Relaxed surfaces of La3Ni2Ge2 (Pbcm)

Miller indices refer to the conventional cell with roughly a = 5.6 Å, b = 8.2 Å, c = 12.9 Å. A slab's termination, or an adsorbate's site, needn't be the most stable one. Unless it was free, the lattice is the bulk crystal's, which may come from another functional.

A (100) slab (16 Ge, 24 La and 16 Ni atoms), relaxed in PBEsol:
56
Lattice="8.1304 0 0 0 12.8752 0 0 0 25.2438" pbc="T T F"
La 3.36 1.135 8.013
Ge 1.093 3.219 8.032
La 3.36 5.303 8.013
La 0.705 7.572 8.013
Ge 2.972 9.656 8.032
La 0.705 11.74 8.013
La 6.325 3.219 8.639
La 5.87 9.656 8.639
Ge 6.098 0 9.065
Ge 6.098 6.438 9.065
Ni 0.385 1.19 9.237
Ni 0.385 5.248 9.237
Ni 3.68 7.627 9.237
Ni 3.68 11.685 9.237
Ni 4.387 1.128 10.413
Ni 4.387 5.309 10.413
Ni 7.808 7.566 10.413
Ni 7.808 11.747 10.413
Ge 2.033 0 10.688
Ge 2.033 6.438 10.688
La 2.043 3.219 10.847
La 2.022 9.656 10.847
Ge 4.984 3.219 11.397
Ge 7.212 9.656 11.397
La 7.348 1.291 11.828
La 7.348 5.147 11.828
La 4.848 7.728 11.828
La 4.848 11.584 11.828
La 3.283 1.291 13.415
La 3.283 5.147 13.415
La 0.783 7.728 13.415
La 0.783 11.584 13.415
Ge 0.918 3.219 13.847
Ge 3.147 9.656 13.847
La 6.108 3.219 14.397
La 6.087 9.656 14.397
Ge 6.098 0 14.556
Ge 6.098 6.438 14.556
Ni 0.322 1.128 14.831
Ni 0.322 5.309 14.831
Ni 3.743 7.566 14.831
Ni 3.743 11.747 14.831
Ni 4.45 1.19 16.007
Ni 4.45 5.248 16.007
Ni 7.745 7.627 16.007
Ni 7.745 11.685 16.007
Ge 2.033 0 16.178
Ge 2.033 6.438 16.178
La 2.26 3.219 16.605
La 1.805 9.656 16.605
La 7.425 1.135 17.231
Ge 5.158 3.219 17.212
La 7.425 5.303 17.231
La 4.77 7.572 17.231
Ge 7.037 9.656 17.212
La 4.77 11.74 17.231

A (001) slab (8 Ge, 12 La and 8 Ni atoms), relaxed in PBEsol with the first 10 atoms held:
28
Lattice="5.6395 0 0 0 8.1304 0 0 0 26.5448" pbc="T T F"
Ge 0.972 0.789 12.287
La 3.715 1.997 12.287
Ge 4.668 4.854 12.287
La 1.924 6.062 12.287
La 0.838 3.202 14.258
La 4.802 7.268 14.258
Ni 2.197 0.299 14.374
Ni 3.442 4.364 14.374
Ge 3.657 2.033 15.506
Ge 1.983 6.098 15.506
La 1.094 0.717 7.612
La 4.545 4.782 7.612
Ni 2.151 3.668 8.21
Ni 3.489 7.733 8.21
Ge 3.678 1.943 8.992
Ge 1.961 6.008 8.992
Ni 2.098 0.307 10.19
Ni 3.541 4.372 10.19
La 0.779 3.17 10.267
La 4.86 7.235 10.267
Ni 2.296 3.792 16.601
Ni 3.343 7.858 16.601
La 0.824 0.843 16.713
La 4.815 4.909 16.713
Ge 1.076 3.215 18.577
Ge 4.563 7.28 18.577
La 3.875 2.052 18.742
La 1.764 6.117 18.742

A (111) slab (24 Ge, 36 La and 24 Ni atoms), relaxed in PBEsol:
84
Lattice="9.8948 0 0 3.2142 13.6837 0 0 0 28.2443" pbc="T T F"
La 10.882 4.712 8.053
La 9.735 13.517 8.191
Ge 3.838 10.377 8.338
La 6.633 9.066 8.374
La 3.508 2.062 8.472
Ge 8.804 6.68 8.825
Ni 4.474 4.307 8.889
La 11.252 8.627 8.862
Ni 11.644 11.423 8.907
La 3.866 13.411 8.883
Ge 6.429 2.878 9.212
Ge 3.282 6.339 9.418
Ni 8.621 4.142 9.489
Ge 6.885 12.965 9.605
Ni 4.421 8.451 9.718
Ni 8.396 1.661 9.889
Ni 5.672 10.89 9.892
La 6.307 5.909 10.227
Ge 0.721 2.665 10.267
La 8.961 10.81 10.538
Ge 11.254 13.046 10.632
Ni 8.485 8.141 10.785
Ni 2.589 1.042 11.059
La 10.563 5.914 11.216
La 3.464 3.771 11.428
La 3.122 10.552 11.391
Ge 6.265 9.038 11.477
La 5.541 0.923 11.642
La 8.036 3.305 12.193
Ge 10.545 8.835 12.427
La 6.243 12.098 12.539
La 10.015 0.567 12.611
La 3.732 7.375 12.563
Ni 1.215 3.07 12.694
Ni 8.303 9.831 13.014
Ge 5.659 5.03 13.264
La 7.971 7.085 13.49
La 10.527 11.938 13.481
Ge 3.051 1.438 13.627
Ni 5.292 2.634 13.837
Ge 10.037 4.825 13.985
Ni 11.152 7.023 14.022
Ni 2.461 9.36 14.222
Ge 3.577 11.557 14.259
Ni 5.107 0.066 14.408
Ge 7.348 1.261 14.617
La 3.086 4.445 14.763
La 5.643 9.297 14.754
Ge 7.955 11.353 14.98
Ni 5.31 6.552 15.23
La 10.28 2.132 15.633
Ni 12.398 13.313 15.551
La 7.371 4.284 15.705
La 9.881 9.007 15.681
Ge 3.069 7.548 15.817
La 5.578 13.077 16.052
La 4.858 1.776 16.603
Ge 7.349 7.345 16.767
La 10.149 12.611 16.816
La 10.491 5.831 16.853
La 3.051 10.468 17.028
Ni 7.81 1.657 17.185
Ni 5.128 8.242 17.459
Ge 2.36 3.337 17.612
La 4.652 5.573 17.707
Ge 9.679 0.034 17.977
La 7.307 10.474 18.018
Ni 2.003 1.038 18.355
Ni 7.942 5.493 18.352
Ni 9.192 7.931 18.527
Ge 6.728 3.418 18.639
Ge 10.332 10.044 18.826
Ni 4.992 12.241 18.756
Ge 7.185 13.505 19.032
Ni 1.969 4.96 19.338
La 9.748 2.972 19.362
La 2.362 7.756 19.382
Ge 4.81 9.703 19.419
Ni 9.14 12.076 19.355
La 6.892 0.638 19.772
Ge 9.775 6.005 19.906
La 6.981 7.317 19.87
La 3.878 2.866 20.054
La 12.627 11.671 20.191

A (210) slab (32 Ge, 48 La and 32 Ni atoms), relaxed in PBEsol:
112
Lattice="12.8752 0 0 0 17.2109 0 0 0 25.3162" pbc="T T F"
Ge 3.219 14.011 8.107
La 3.219 4.583 8.297
La 9.656 4.76 8.272
La 7.688 14.153 8.288
La 11.625 14.153 8.288
La 7.559 1.482 8.445
La 11.754 1.482 8.445
Ni 7.399 6.653 8.377
Ni 11.914 6.653 8.377
La 9.656 8.658 8.454
Ni 7.621 10.754 8.454
Ni 11.692 10.754 8.454
La 3.219 8.457 8.62
Ge 9.656 11.96 8.646
Ge 3.219 1.63 8.678
Ge 0.055 4.518 8.735
Ge 6.382 4.518 8.735
Ge 0.045 8.765 8.961
Ge 6.393 8.765 8.961
La 1.253 11.813 8.995
La 5.184 11.813 8.995
Ge 9.656 16.327 9.012
La 1.424 16.345 9.173
La 5.013 16.345 9.173
Ni 1.266 6.599 9.383
Ni 5.171 6.599 9.383
Ni 1.154 2.431 9.542
Ni 5.284 2.431 9.542
Ni 7.597 3.235 10.439
Ni 11.716 3.235 10.439
Ni 7.533 16.242 10.381
Ni 11.78 16.242 10.381
Ge 3.219 6.4 10.791
La 7.73 6.505 10.923
La 11.583 6.505 10.923
Ge 3.219 10.735 11.036
La 7.751 10.96 11.137
La 11.562 10.96 11.137
La 3.219 13.84 11.202
Ge 0.004 13.928 11.159
Ge 6.434 13.928 11.159
La 9.656 14.04 11.209
Ge 0.015 1.128 11.349
Ge 6.423 1.128 11.349
La 9.656 1.058 11.342
Ge 9.656 4.123 11.251
La 3.219 1.146 11.62
La 1.29 4.241 11.71
La 5.147 4.241 11.71
Ge 9.656 8.686 11.903
Ni 1.2 16.023 11.935
Ni 5.238 16.023 11.935
La 1.213 8.581 11.953
La 5.224 8.581 11.953
Ni 1.169 11.683 12.106
Ni 5.269 11.683 12.106
Ni 7.606 12.92 13.211
Ni 11.706 12.92 13.211
Ni 7.637 8.579 13.381
Ni 11.676 8.579 13.381
Ge 3.219 15.917 13.413
La 7.651 16.022 13.363
La 11.662 16.022 13.363
La 7.728 3.15 13.606
La 11.585 3.15 13.606
La 9.656 6.245 13.696
La 3.219 6.334 13.974
Ge 6.452 6.263 13.967
Ge 12.861 6.263 13.967
Ge 3.219 3.269 14.065
La 3.219 10.562 14.108
La 9.656 10.763 14.114
Ge 6.441 10.674 14.157
Ge 12.871 10.674 14.157
La 1.313 13.642 14.179
La 5.124 13.642 14.179
Ge 9.656 13.867 14.28
La 1.292 0.886 14.393
La 5.145 0.886 14.393
Ge 9.656 0.991 14.525
Ni 1.16 4.157 14.878
Ni 5.278 4.157 14.878
Ni 1.095 8.36 14.935
Ni 5.342 8.36 14.935
Ni 7.591 4.961 15.774
Ni 11.722 4.961 15.774
Ni 7.704 0.792 15.933
Ni 11.609 0.792 15.933
La 7.862 8.257 16.143
La 11.451 8.257 16.143
Ge 3.219 8.275 16.304
La 7.691 12.789 16.321
La 11.622 12.789 16.321
Ge 6.482 15.838 16.355
Ge 12.831 15.838 16.355
Ge 6.493 2.873 16.581
Ge 12.82 2.873 16.581
Ge 9.656 5.762 16.638
Ge 3.219 12.642 16.67
La 9.656 16.145 16.696
Ni 0.961 0.738 16.939
Ni 5.476 0.738 16.939
La 1.121 5.91 16.871
La 5.316 5.91 16.871
Ni 1.183 13.848 16.862
Ni 5.254 13.848 16.862
La 3.219 15.944 16.862
La 3.219 2.631 17.044
La 9.656 2.809 17.019
La 1.25 10.449 17.029
La 5.187 10.449 17.029
Ge 9.656 10.592 17.209
